Relaxed structures: amorphous Zr36Hf26Al23Y15 oxide

A learned potential made each cell by melting and quenching, and DFT then relaxed it at 0 K.

A cell of the glass, with its volume free (Al8Hf9O65Y6Zr13), relaxed in r2SCAN+rVV10:
101
Lattice="10.8138 0 0 0 10.8138 0 0 0 10.8138" pbc="T T T"
O 9.878 4.844 0.102
O 1.979 8.588 0.141
Zr 6.258 9.771 0.077
Zr 2.686 3.699 0.286
O 8.116 0.05 0.42
O 1.561 5.461 0.373
O 0.192 10.639 0.45
O 10.142 7.993 0.511
O 6.386 7.855 0.747
O 7.11 4.105 0.793
O 9.187 2.374 0.998
O 1.872 2.158 1.243
O 4.172 4.665 1.213
Hf 2.719 6.756 1.411
Al 0.8 9.188 1.422
O 6.332 1.677 1.484
Hf 9.658 0.557 1.876
Hf 9.049 4.308 1.917
O 8.71 6.211 2.242
O 5.73 9.992 2.224
O 2.034 10.364 2.247
O 0.993 7.572 2.314
Al 9.85 7.568 2.288
O 3.803 8.148 2.421
Y 5.715 3.535 2.477
O 10.048 9.403 2.58
Hf 5.848 7.932 2.715
Al 2.023 1.38 2.833
Al 6.535 0.598 2.86
O 3.868 1.038 3.151
O 0.179 1.332 3.187
O 8.213 0.258 3.289
O 2.567 5.797 3.263
O 10.45 4.219 3.389
O 5.62 6.02 3.384
O 7.614 8.174 3.549
O 7.715 3.84 3.579
Zr 3.559 9.841 3.647
Al 4.073 5.457 4.128
O 10.082 7.306 4.108
O 6.179 1.664 4.222
O 2.19 2.516 4.233
O 4.49 3.799 4.267
Hf 1.274 7.011 4.376
Hf 0.265 2.822 4.643
Y 7.997 6.182 4.6
O 5.033 8.711 4.605
Zr 8.947 9.339 4.58
O 2.062 8.764 4.76
Al 7.585 2.614 4.898
Zr 4.169 2.002 5.176
O 3.159 0.156 5.409
O 9.234 2.191 5.451
O 10.597 9.961 5.544
O 3.552 6.273 5.579
O 8.523 7.952 6.02
O 8.016 10.635 6.035
O 6.673 3.233 6.244
O 0.843 6.4 6.22
O 0.866 1.304 6.276
O 0.737 3.872 6.417
O 8.815 5.123 6.416
Hf 4.797 7.719 6.404
O 6.434 6.351 6.457
Zr 1.701 10.044 6.476
Zr 9.769 0.614 6.83
O 3.408 3.032 6.848
Al 10.485 5.252 6.807
O 5.208 1.088 6.975
O 3.198 8.867 7.324
O 6.141 8.924 7.251
Y 2.641 5.443 7.446
Zr 7.105 4.534 7.62
Zr 6.738 10.797 7.663
Hf 1.523 2.437 7.822
Hf 7.778 7.679 7.833
O 0.287 10.268 8.058
O 4.321 6.7 8.175
O 8.591 0.604 8.451
O 10.549 5.07 8.531
O 2.67 0.953 8.553
Zr 4.484 2.243 8.591
O 9.627 7.732 8.718
O 5.541 3.974 8.914
O 1.689 6.908 8.851
O 7.317 6.127 8.99
O 0.024 2.388 9.078
O 8.211 3.37 9.055
O 2.576 3.805 9.056
Zr 3.271 8.118 9.312
O 7.399 9.213 9.258
O 6.153 1.01 9.456
Al 9.86 3.765 9.509
Y 9.637 9.764 9.7
Zr 0.029 6.557 9.973
O 4.363 9.781 10.178
Y 5.857 5.706 10.511
O 3.951 2.1 10.56
Zr 7.459 2.135 10.65
Y 2.566 0.345 10.75
O 4.042 6.89 10.711

A cell of the glass, with its volume free (Al9Hf10O67Y5Zr13), relaxed in r2SCAN+rVV10:
104
Lattice="11.0047 0 0 0 11.0047 0 0 0 11.0047" pbc="T T T"
O 4.275 9.938 0.095
O 6.251 8.548 0.206
O 5.213 3.497 0.313
Zr 3.582 2.467 0.431
O 5.992 6.066 0.399
O 8.936 2.56 0.457
O 1.5 0.66 0.589
Zr 10.724 1.769 0.805
O 6.452 0.129 0.936
O 9.647 10.993 0.858
O 0.118 3.946 1.108
O 3.562 6.722 1.092
Zr 1.666 7.278 1.437
Hf 7.294 7.349 1.425
O 2.173 9.307 1.395
O 10.848 8.315 1.53
Zr 8.92 4.398 1.738
Al 4.894 10.582 1.679
Al 8.047 10.849 1.72
O 2.932 3.704 1.821
O 8.335 9.073 1.911
O 3.845 1.012 2.042
Y 4.94 5.01 2.204
O 7.154 3.963 2.35
O 8.917 6.434 2.312
Zr 1.357 10.729 2.64
O 0.394 1.6 2.765
O 4.988 9.392 2.877
O 6.103 6.885 2.969
Y 1.11 3.834 3.136
O 1.237 6.187 3.079
O 8.126 0.755 3.154
Hf 9.902 7.994 3.314
O 9.889 4.209 3.508
O 10.891 9.887 3.626
Al 3.631 1.35 3.845
Y 6.884 2.447 4.033
O 3.739 6.107 3.953
O 5.266 3.965 4.219
Hf 4.84 7.97 4.174
O 2.543 10.989 4.216
O 5.243 0.908 4.298
O 2.604 2.633 4.48
O 2.767 8.291 4.477
O 8.742 8.689 4.727
Y 9.542 0.348 4.754
O 10.969 7.311 4.981
O 8.824 2.442 5.083
Hf 1.904 6.618 5.082
Al 4.61 5.187 5.21
O 0.693 4.194 5.536
Zr 9.622 4.156 5.603
O 4.964 9.247 5.823
Al 1.628 2.712 5.94
O 8.806 5.953 5.941
O 5.527 6.57 5.858
O 7.748 10.944 5.977
Y 2.698 9.752 6.097
Hf 5.738 0.205 6.155
O 0.467 1.386 6.181
O 6.264 2.166 6.243
O 3.159 5.255 6.251
Hf 9.469 7.746 6.363
O 3.848 0.442 6.91
O 1.764 7.846 6.926
O 10.223 9.993 6.916
O 7.777 8.501 7.324
O 8.541 3.587 7.427
O 2.551 2.787 7.459
Al 0.055 0.437 7.61
Al 6.841 3.043 7.567
Zr 6.164 7.352 7.61
Zr 8.343 10.485 7.845
O 5.426 4.059 7.975
O 6.386 0.107 8.204
Al 2.982 1.236 8.174
Zr 3.439 4.614 8.165
O 1.636 0.044 8.331
O 9.594 1.071 8.416
O 10.097 7.273 8.361
O 1.702 5.593 8.555
O 7.348 6.108 8.637
Hf 1.101 7.498 8.812
O 5.327 8.702 8.858
O 4.661 6.122 9.113
O 10.177 4.791 9.164
O 7.102 2.73 9.312
Hf 9.141 3.004 9.365
Al 8.977 6.173 9.434
O 3.59 1.009 9.798
O 2.757 8.262 9.771
O 8.118 9.953 9.85
O 0.156 2.514 9.919
Zr 6.295 4.632 9.94
O 0.414 9.275 9.893
O 2.782 3.708 9.966
Hf 6.111 10.249 10.024
Zr 0.881 4.469 10.204
Zr 2.318 10.242 10.396
O 8.244 4.81 10.6
Hf 4.579 7.571 10.575
O 0.841 6.469 10.795
O 8.759 7.353 10.761
Zr 9.748 9.077 10.99

A cell of the glass, with its volume free (Al8Hf9O65Y6Zr13), relaxed in r2SCAN+rVV10:
101
Lattice="10.8559 0 0 0 10.8559 0 0 0 10.8559" pbc="T T T"
Hf 8.34 6.281 0.024
Zr 1.164 4.366 0.075
O 10.039 7.532 0.433
O 8.19 2.091 0.905
O 0.761 2.213 0.903
Hf 4.227 9.832 0.878
O 4.971 2.094 0.989
O 9.23 10.109 1.236
Y 3.938 6.185 1.273
O 7.442 7.555 1.323
Hf 6.64 3.281 1.357
O 8.262 4.822 1.442
Hf 9.815 1.302 1.572
O 2.554 4.345 1.653
Zr 7.405 9.414 1.743
O 2.674 10.825 1.722
Y 2.951 2.196 1.933
O 0.306 5.37 1.907
Al 10.828 7.207 1.987
O 5.424 4.784 2.163
O 3.896 8.271 2.186
O 5.668 10.358 2.287
O 1.036 8.472 2.474
Al 9.541 4.899 2.813
Al 1.48 10.136 2.787
O 9.994 3.054 3.038
O 0.421 0.642 3.089
O 9.518 6.794 3.067
Al 1.647 4.833 3.178
O 2.803 6.162 3.34
O 6.723 2.626 3.372
O 8.748 0.79 3.478
O 4.052 1.678 3.768
O 1.875 3.108 3.812
O 7.96 9.085 3.782
Y 5.588 0.284 4.247
Al 0.464 2.065 4.159
Y 5.971 4.605 4.228
O 8.343 4.804 4.193
Zr 3.027 7.976 4.172
O 0.439 5.204 4.45
O 2.209 9.908 4.378
Zr 8.425 2.657 4.505
Zr 8.29 7.118 4.62
Al 8.686 10.398 4.737
O 6.369 6.652 4.764
O 4.728 9.18 4.968
Hf 3.307 2.385 5.43
O 1.243 7.867 5.499
O 1.564 1.23 5.594
O 10.195 2.295 5.552
O 4.391 4.073 5.558
O 7.521 0.585 5.668
O 3.833 6.834 5.751
O 9.874 9.772 5.887
O 7.118 3.332 6.057
Zr 1.083 9.912 6.104
O 4.837 1.22 6.248
Hf 0.516 6.039 6.182
O 9.531 6.874 6.246
Hf 5.527 7.875 6.244
O 7.491 8.403 6.209
O 2.097 3.897 6.477
Zr 6.762 1.749 7.131
Zr 0.735 2.569 7.146
Zr 3.65 5.256 7.071
O 10.385 4.461 7.203
O 2.354 9.439 7.537
Zr 8.941 8.428 7.595
O 1.973 6.214 7.672
O 0.244 0.624 7.908
O 5.398 6.455 7.901
O 5.463 9.136 7.865
Y 4.011 10.788 7.98
O 2.578 1.702 8.068
O 8.551 2.168 8.262
O 4.6 4.101 8.479
O 10.686 8.163 8.571
Al 9.557 0.835 8.737
O 5.716 1.24 8.737
O 8.806 10.144 8.715
Hf 9.35 4.034 8.779
O 7.768 5.198 9.001
O 0.312 2.941 9.179
Al 5.968 5.103 9.155
Y 1.971 7.852 9.199
O 7.951 7.787 9.325
Hf 5.866 8.107 9.553
Zr 1.481 1.137 9.894
Zr 4.559 2.448 9.876
O 3.541 0.391 10.135
O 6.19 3.676 10.276
O 10.089 5.084 10.286
O 3.926 8.366 10.256
Zr 10.117 9.371 10.313
O 1.177 9.773 10.306
O 10.214 0.716 10.358
O 2.659 2.912 10.41
O 2.194 6.038 10.543
O 5.832 6.285 10.498
O 6.171 9.599 10.833

A cell of the glass, with its volume free (Al9Hf9O65Y5Zr13), relaxed in r2SCAN+rVV10:
101
Lattice="10.9607 0 0 0 10.9607 0 0 0 10.9607" pbc="T T T"
O 5.596 9.378 0.024
Hf 6.05 0.604 0.07
O 5.513 4.504 0.202
Al 2.453 0.362 0.282
Zr 0.204 3.206 0.276
O 4.102 1.052 0.574
O 1.652 1.896 0.605
O 1.544 4.797 0.792
Y 3.464 3.271 1.041
O 3.627 8.414 0.989
O 7.463 1.841 1.145
O 1.63 10.235 1.427
O 9.881 9.426 1.518
O 10.031 1.288 1.62
O 5.981 7.21 1.582
O 0.043 7.021 1.763
Hf 8.402 10.941 1.773
O 7.757 4.257 1.906
O 10.529 4.023 2.052
Zr 1.994 8.106 2.052
O 6.415 10.583 2.079
Zr 5.256 8.95 2.196
Al 0.662 5.413 2.473
Hf 6.274 5.523 2.478
O 4.794 4.066 2.595
Zr 8.977 2.803 2.79
Zr 0.294 10.929 2.841
O 2.27 6.168 2.997
O 2.235 3.359 3.2
Y 9.702 7.969 3.366
O 3.482 8.86 3.352
O 7.992 1.235 3.594
O 7.871 6.294 3.647
O 9.476 10.241 3.72
O 0.923 8.971 3.776
O 1.952 0.494 4.026
O 10.813 1.883 3.967
O 4.997 6.101 3.993
Hf 3.515 4.686 4.101
O 10.802 5.861 4.077
Al 1.572 2.191 4.316
O 5.842 8.838 4.274
O 9.004 3.562 4.711
Al 8.476 0.197 4.914
Al 4.957 7.508 4.967
Hf 2.695 9.809 4.99
O 4.386 0.002 5.072
Zr 8.975 5.567 5.165
O 4.24 3.123 5.281
O 9.533 7.513 5.559
Al 6.01 10.033 5.65
O 3.325 7.828 5.729
O 7.815 9.702 5.685
Al 4.866 1.574 5.755
O 2.658 5.174 5.88
Y 0.997 6.638 5.948
O 6.507 0.91 6.038
O 1.38 2.564 6.045
Zr 10.285 2.658 6.077
O 9.453 0.806 6.219
O 5.749 6.936 6.417
O 10.617 4.885 6.72
O 8.088 5.083 6.89
O 0.328 8.591 6.982
Hf 9.277 8.979 7.038
O 5.094 9.352 7.043
O 2.407 10.088 6.994
Y 3.015 3.563 7.326
O 4.129 1.638 7.399
Hf 4.101 7.376 7.642
O 9.278 2.773 7.833
Y 7.631 1.238 7.983
Hf 6.846 6.16 7.952
O 4.876 5.277 8.095
O 2.07 6.84 8.054
O 8.171 7.692 8.051
Zr 4.001 10.735 8.204
O 8.299 10.237 8.272
Hf 9.644 4.626 8.624
Zr 1.405 9.012 8.693
O 3.565 8.757 9.051
O 5.838 10.895 9.068
O 5.745 7.512 9.18
O 0.632 4.001 9.285
O 7.719 5.047 9.423
O 10.505 9.26 9.365
Zr 7.254 9.046 9.599
O 2.33 10.836 9.562
O 6.54 2.214 9.729
O 3.185 3.934 9.683
O 10.493 6.229 9.7
Al 4.557 5.007 9.803
Zr 1.631 5.805 9.902
O 3.67 6.43 10.26
O 9.355 3.368 10.413
Al 4.467 8.04 10.451
O 1.399 7.815 10.62
O 8.249 7.842 10.801
O 7.905 10.623 10.817
Zr 7.377 3.598 10.9
Zr 10.199 7.985 10.897

A cell of the glass, with its volume free (Al7Hf10O64Y5Zr13), relaxed in r2SCAN+rVV10:
99
Lattice="10.7128 0 0 0 10.7128 0 0 0 10.7128" pbc="T T T"
O 1.541 9.161 0.125
O 7.818 6.419 0.414
Y 6.237 4.935 0.51
Hf 7.734 8.406 0.482
O 2.309 6.459 0.603
O 10.39 5.628 0.759
O 9.692 2.43 0.913
O 1.541 3.356 0.926
O 4.302 3.801 0.949
O 10.05 10.644 1.016
Zr 0.576 7.512 1.129
Hf 3.664 8.093 1.095
O 5.827 8.523 1.073
Hf 8.162 1.018 1.359
O 7.058 2.922 1.386
Y 4.37 1.705 1.643
O 6.177 0.557 1.671
Zr 0.702 1.183 1.7
O 4.553 6.394 1.703
Hf 10.431 4.001 1.947
Zr 2.944 4.961 1.887
O 8.071 9.775 2.326
O 2.5 0.851 2.538
O 9.819 7.891 2.493
O 3.992 9.578 2.476
O 1.98 8.072 2.575
O 6.621 5.133 2.758
Hf 6.009 9.609 2.783
O 1.149 5.071 3.035
O 0.298 2.432 3.244
Al 5.308 6.222 3.269
O 6.618 7.609 3.297
Hf 7.055 3.249 3.354
O 9.022 4.183 3.418
Y 8.536 6.367 3.442
O 0.173 10.387 3.408
O 8.342 1.638 3.453
Al 9.43 9.337 3.473
Zr 2.165 9.806 3.598
O 5.254 2.309 3.672
O 3.951 4.968 3.666
O 4.722 7.13 4.7
O 5.683 9.794 4.746
Al 0.86 5.365 4.769
O 8.461 8.657 4.831
Zr 9.827 2.306 4.948
O 10.208 6.401 4.949
Al 4.873 2.835 5.289
O 5.96 4.217 5.417
O 2.161 6.349 5.385
Hf 6.483 7.89 5.411
O 2.923 9.845 5.376
O 7.692 6.25 5.451
O 0.587 3.817 5.633
Zr 3.966 5.582 5.811
O 0.171 9.059 5.934
O 3.38 3.506 5.965
O 0.68 1.274 6.188
O 9.011 0.94 6.322
O 8.54 3.5 6.264
O 5.274 1.576 6.415
Zr 4.605 10.346 6.413
Zr 9.441 7.544 6.469
Y 1.812 7.952 6.938
Zr 1.75 2.738 6.981
O 5.621 6.514 6.959
O 6.32 9.064 7.037
Al 10.412 10.525 6.951
Hf 7.155 4.966 7.06
O 3.685 8.874 7.609
O 3.089 1.107 7.698
O 3.203 6.012 7.71
O 8.147 6.603 7.819
O 0.112 6.863 7.826
O 9.177 9.316 7.835
Zr 8.961 2.504 8.058
O 5.457 4.018 8.207
O 1.112 9.897 8.256
Zr 7.458 10.321 8.429
Zr 4.949 1.979 8.534
O 5.282 10.657 8.468
O 7.131 1.704 8.601
O 0.408 3.161 8.589
Hf 5.19 7.82 8.581
O 9.752 0.789 8.71
O 8.205 4.238 8.829
Al 4.011 4.94 8.819
O 2.979 3.471 8.988
Zr 2.9 10.399 9.305
Y 9.478 6 9.411
O 6.89 8.471 9.383
O 4.977 6.119 9.735
Hf 10.471 9.988 9.842
Al 1.583 2.805 9.933
O 3.976 8.781 9.999
O 4.034 1.222 10.242
O 1.388 1.046 10.29
O 9.789 8.127 10.409
O 8.042 10.406 10.398

A cell of the glass, with its volume free (Al9Hf9O65Y5Zr13), relaxed in r2SCAN+rVV10:
101
Lattice="10.6326 0 0 0 10.6326 0 0 0 10.6326" pbc="T T T"
O 2.674 5.197 0.101
Hf 6.856 3.1 0.153
O 9.513 10.565 0.233
O 0.824 8.465 0.489
Zr 10.318 1.884 0.629
Zr 4.434 6.145 0.607
O 6.594 10.085 0.592
O 8.427 8.165 0.897
O 6.316 6.859 1.047
O 0.55 3.795 1.112
Hf 1.016 5.803 1.219
O 8.395 2.174 1.296
O 7.915 4.582 1.288
Al 9.889 9.113 1.253
O 3.268 0.157 1.534
Al 6.645 8.554 1.487
Zr 5.243 0.622 1.716
Hf 2.825 8.806 1.655
O 6.002 2.692 2.077
O 2.927 2.759 2.059
Hf 8.167 6.407 2.055
O 4.9 8.822 2.143
O 4.528 4.929 2.21
O 2.773 6.836 2.193
O 0.612 1.42 2.428
O 10.187 6.679 2.405
Al 1.26 3.198 2.706
Al 4.46 3.231 2.936
O 1.396 9.377 2.851
O 9.49 9.56 2.927
Zr 7.983 3.288 3.056
O 1.649 4.929 3.238
O 7.189 8.199 3.228
O 6.487 0.022 3.259
Hf 2.406 0.719 3.348
Al 3.388 5.594 3.447
O 10.042 3.449 3.475
O 4.41 1.544 3.658
O 7.657 5.29 3.703
Al 8.043 9.817 3.981
O 3.646 9.84 4.166
O 8.429 1.235 4.265
Zr 0.235 8.522 4.306
Hf 5.302 8.625 4.294
O 1.67 2.493 4.427
O 4.108 4.16 4.446
O 4.502 6.684 4.368
O 6.544 3.183 4.564
Zr 10.335 1.609 4.843
Zr 0.311 4.836 4.935
O 0.99 10.616 4.928
Zr 6.152 1.211 5.054
Zr 6.05 5.203 5.089
O 9.987 6.561 5.197
O 9.248 9.274 5.389
O 1.74 8.067 5.493
O 6.748 9.797 5.471
O 6.894 7.019 5.779
O 9.943 3.34 5.934
O 1.962 4.991 5.942
O 4.519 8.528 6.227
Y 2.824 10.011 6.281
O 4.657 1.007 6.382
Y 3.209 3.197 6.418
O 7.439 4.681 6.668
Y 3.165 6.764 6.664
O 4.785 5.07 6.792
Hf 8.717 6.367 6.848
O 9.83 1.175 6.948
O 7.036 1.824 6.939
O 2.145 1.355 6.984
Zr 9.447 9.826 7.326
Y 6.35 8.514 7.4
Zr 8.615 3.029 7.61
O 9.825 4.965 7.752
O 9.896 7.847 7.792
O 2.555 8.723 8.134
O 1.702 6.38 8.211
Zr 5.535 1.294 8.342
O 4.36 2.862 8.343
Hf 0.822 1.533 8.394
Zr 6.07 5.305 8.377
O 7.427 6.797 8.36
O 1.631 3.533 8.506
O 7.878 9.777 8.527
O 0.429 10.064 8.475
O 4.84 7.08 8.605
Al 0.693 5.03 8.697
O 5.002 9.953 8.688
O 7.475 3.973 9.068
Hf 0.846 7.982 9.072
Al 4.003 8.578 9.057
O 9.837 2.501 9.26
O 7.342 1.49 9.53
O 0.148 6.085 10.079
Al 7.895 10.557 10.133
O 5.321 4.606 10.238
O 1.498 1.439 10.261
Y 3.117 3.074 10.309
O 5.085 1.763 10.569
O 3.483 8.003 10.577
